Relaxed structures: I-42d CdSiAs2(101) on P63/mmc AgAlO2(10-10)

2 cells of CdSiAs2(101) on 2 of AgAlO2(10-10), with [010] along [1-210]; the film is strained by −1.5% and −2.7% in the plane and +1.8% along its normal. The learned potential PET-MAD placed the film on the substrate, for up to three pairs of terminations. DFT then relaxed up to 6 Å on each side of the interface, with the rest of the substrate held and the rest of the film rigid, and the same atoms of each slab alone.

The interface (32 Ag, 32 Al, 40 As, 20 Cd, 64 O and 20 Si atoms), relaxed in r2SCAN+rVV10:
208
Lattice="5.7384 0 0 0 12.2236 0 0 0 60.48" pbc="T T F"
Ag 0.002 3.053 6.759
Ag 2.872 3.053 6.759
O 2.868 0.948 6.941
O 5.737 0.948 6.941
O 2.867 5.158 6.941
O 5.737 5.158 6.941
Al 1.434 0.211 7.777
Al 4.303 0.211 7.777
Al 1.434 5.895 7.777
Al 4.303 5.895 7.777
O 2.868 7.041 8.479
O 5.737 7.041 8.479
Ag 0.001 9.167 8.481
Ag 2.87 9.167 8.481
O 2.868 11.29 8.48
O 5.737 11.29 8.48
Ag 1.435 3.055 9.357
Ag 4.304 3.055 9.357
O 1.435 0.957 9.466
O 4.304 0.957 9.466
O 1.434 5.152 9.466
O 4.303 5.152 9.466
Al 0 6.134 10.229
Al 2.869 6.134 10.229
Al 0 12.2 10.23
Al 2.869 12.2 10.23
O 1.435 7.079 11.045
O 4.304 7.079 11.045
Ag 1.436 9.167 11.016
Ag 4.305 9.167 11.016
O 1.434 11.254 11.046
O 4.303 11.254 11.046
O 0 0.942 11.887
O 2.869 0.942 11.887
Ag 0.001 3.056 11.863
Ag 2.87 3.056 11.863
O 0 5.169 11.887
O 2.869 5.169 11.887
Al 1.435 0 12.708
Al 4.304 0 12.708
Al 1.435 6.112 12.708
Al 4.304 6.112 12.708
O 0 7.065 13.536
O 2.869 7.065 13.536
Ag 0 9.168 13.536
Ag 2.869 9.168 13.536
O 0 11.27 13.536
O 2.869 11.27 13.536
O 1.435 0.954 14.364
O 4.304 0.954 14.364
Ag 1.435 3.056 14.364
Ag 4.304 3.056 14.364
O 1.435 5.158 14.364
O 4.304 5.158 14.364
Al 0 0 15.193
Al 2.869 0 15.193
Al 0 6.112 15.193
Al 2.869 6.112 15.193
O 1.435 7.065 16.021
O 4.304 7.065 16.021
Ag 1.435 9.168 16.021
Ag 4.304 9.168 16.021
O 1.435 11.27 16.021
O 4.304 11.27 16.021
O 0 0.954 16.849
O 2.869 0.954 16.849
Ag 0 3.056 16.849
Ag 2.869 3.056 16.849
O 0 5.158 16.849
O 2.869 5.158 16.849
Al 1.435 0 17.677
Al 4.304 0 17.677
Al 1.435 6.112 17.677
Al 4.304 6.112 17.677
O 0 7.065 18.506
O 2.869 7.065 18.506
Ag 0 9.168 18.506
Ag 2.869 9.168 18.506
O 0 11.27 18.506
O 2.869 11.27 18.506
O 1.435 0.954 19.334
O 4.304 0.954 19.334
Ag 1.435 3.056 19.334
Ag 4.304 3.056 19.334
O 1.435 5.158 19.334
O 4.304 5.158 19.334
Al 0 0 20.162
Al 2.869 0 20.162
Al 0 6.112 20.162
Al 2.869 6.112 20.162
O 1.438 7.058 20.985
O 4.301 7.059 20.983
Ag 1.437 9.17 21.015
Ag 4.305 9.169 21.017
O 1.436 11.281 20.99
O 4.305 11.28 20.988
O 0.001 0.956 21.85
O 2.872 5.138 21.809
O 5.735 5.141 21.805
O 2.873 0.956 21.853
Ag 0.008 3.05 21.887
Ag 2.865 3.048 21.884
Al 1.437 6.078 22.613
Al 4.302 6.081 22.618
Al 1.438 0.005 22.654
Al 4.308 0 22.65
O 2.88 7.048 23.432
O 5.731 7.073 23.394
O 0.001 11.233 23.419
O 2.878 11.227 23.421
Ag 2.872 9.134 23.545
Ag 0.009 9.151 23.543
O 1.415 5.146 24.273
O 4.318 5.139 24.329
O 1.439 0.874 24.41
O 4.31 0.889 24.419
Ag 4.309 3.011 24.43
Ag 1.431 3.006 24.516
Al 0.03 6.249 25.016
Al 2.85 6.191 25.074
Al 0.017 11.961 25.108
Al 2.866 11.959 25.107
O 1.428 6.971 25.91
O 4.339 6.955 25.944
O 1.441 11.202 25.938
O 4.313 11.236 25.955
Ag 1.457 9.095 26.221
Ag 4.327 9.126 26.161
As 2.591 4.012 27.04
Cd 4.557 2.487 27.342
Cd 4.217 5.966 28.023
As 2.864 8.142 28.647
As 0.581 1.432 28.799
Si 1.723 3.486 29.15
As 3.267 11.703 29.466
As 0.408 5.395 29.72
Si 4.246 9.661 29.689
Si 4.615 1.159 30.449
Si 1.624 7.26 30.449
As 3.175 2.966 30.923
As 0.322 9.145 30.954
Cd 1.853 11.18 31.675
Cd 4.594 4.964 31.784
As 0.041 0.698 32.437
As 2.873 6.837 32.405
Cd 1.715 2.612 33.066
Cd 4.585 8.724 33.066
As 0.245 4.582 33.964
As 3.114 10.694 33.964
Si 4.562 0.247 34.395
Si 1.693 6.359 34.395
As 3.333 2.119 35.065
As 0.464 8.231 35.065
Si 4.563 3.99 35.734
Si 1.694 10.102 35.734
As 3.115 5.767 36.163
As 0.246 11.879 36.163
Cd 1.715 1.625 37.063
Cd 4.584 7.737 37.063
As 0.013 3.5 37.707
As 2.882 9.612 37.707
Cd 1.715 5.375 38.352
Cd 4.585 11.487 38.352
As 3.114 1.233 39.25
As 0.245 7.345 39.25
Si 4.562 3.01 39.681
Si 1.693 9.122 39.681
As 3.333 4.882 40.351
As 0.464 10.993 40.351
Si 1.694 0.641 41.02
Si 4.563 6.753 41.02
As 0.246 2.418 41.449
As 3.115 8.53 41.449
Cd 1.715 4.387 42.349
Cd 4.584 10.499 42.349
As 2.882 0.151 42.993
As 0.013 6.262 42.993
Cd 4.585 2.026 43.638
Cd 1.715 8.138 43.638
As 3.114 3.996 44.536
As 0.245 10.108 44.536
Si 4.562 5.772 44.967
Si 1.693 11.884 44.967
As 0.464 1.533 45.637
As 3.333 7.644 45.637
Si 1.694 3.404 46.306
Si 4.563 9.516 46.306
As 0.246 5.181 46.735
As 3.115 11.292 46.735
Cd 4.584 1.038 47.635
Cd 1.715 7.15 47.635
As 2.901 2.939 48.254
As 0.004 9.027 48.297
Cd 1.677 10.942 48.883
Cd 4.688 4.703 49.006
As 0.261 0.708 49.804
As 3.176 6.738 49.756
Si 1.744 2.49 50.243
Si 4.525 8.593 50.296
As 3.3 10.5 50.891
Si 1.38 6.239 51.064
As 0.402 4.192 51.196
Si 4.579 0.158 51.623
As 3.375 2.182 51.948
As 0.005 7.752 52.142
Cd 1.25 10.031 52.468
Cd 1.563 1.022 53.259
As 5.386 11.716 53.729

The strained slab of I-42d CdSiAs2(101) alone (40 As, 20 Cd and 20 Si atoms), relaxed in r2SCAN+rVV10:
80
Lattice="5.7384 0 0 0 12.2236 0 0 0 40.32" pbc="T T F"
As 2.511 4.152 6.772
Cd 4.421 2.61 7.243
Cd 4.107 5.836 8.029
As 2.872 8.125 8.389
As 0.513 1.48 8.565
Si 1.715 3.507 8.894
As 3.27 11.682 9.322
Si 4.228 9.622 9.508
As 0.421 5.382 9.591
Si 1.659 7.26 10.228
Si 4.614 1.173 10.265
As 3.14 2.961 10.707
As 0.325 9.126 10.747
Cd 1.82 11.17 11.508
Cd 4.564 4.939 11.62
As 2.877 6.848 12.213
As 0.037 0.712 12.251
Cd 1.72 2.615 12.877
Cd 4.589 8.727 12.877
As 0.249 4.585 13.775
As 3.119 10.697 13.775
Si 4.567 0.25 14.206
Si 1.698 6.362 14.206
As 3.338 2.122 14.875
As 0.469 8.234 14.875
Si 4.568 3.993 15.545
Si 1.698 10.105 15.545
As 3.12 5.77 15.973
As 0.25 11.882 15.973
Cd 1.72 1.628 16.873
Cd 4.589 7.739 16.873
As 0.018 3.503 17.518
As 2.887 9.614 17.518
Cd 1.72 5.378 18.163
Cd 4.589 11.49 18.163
As 3.119 1.236 19.061
As 0.249 7.348 19.061
Si 4.567 3.013 19.492
Si 1.698 9.124 19.492
As 3.338 4.885 20.162
As 0.469 10.996 20.162
Si 1.698 0.644 20.831
Si 4.568 6.756 20.831
As 0.25 2.421 21.259
As 3.12 8.533 21.259
Cd 1.72 4.39 22.159
Cd 4.589 10.502 22.159
As 2.887 0.153 22.804
As 0.018 6.265 22.804
Cd 4.589 2.029 23.449
Cd 1.72 8.14 23.449
As 3.119 3.999 24.347
As 0.249 10.111 24.347
Si 4.567 5.775 24.778
Si 1.698 11.887 24.778
As 0.469 1.536 25.448
As 3.338 7.647 25.448
Si 1.698 3.407 26.117
Si 4.568 9.518 26.117
As 0.25 5.184 26.546
As 3.12 11.295 26.546
Cd 4.589 1.041 27.445
Cd 1.72 7.153 27.445
As 2.906 2.942 28.065
As 0.008 9.03 28.107
Cd 1.681 10.945 28.694
Cd 4.692 4.706 28.816
As 0.265 0.711 29.615
As 3.181 6.741 29.567
Si 1.749 2.493 30.054
Si 4.529 8.596 30.107
As 3.305 10.503 30.702
Si 1.385 6.242 30.875
As 0.407 4.195 31.007
Si 4.584 0.161 31.434
As 3.379 2.185 31.759
As 0.009 7.755 31.953
Cd 1.255 10.034 32.278
Cd 1.567 1.025 33.069
As 5.39 11.719 33.54
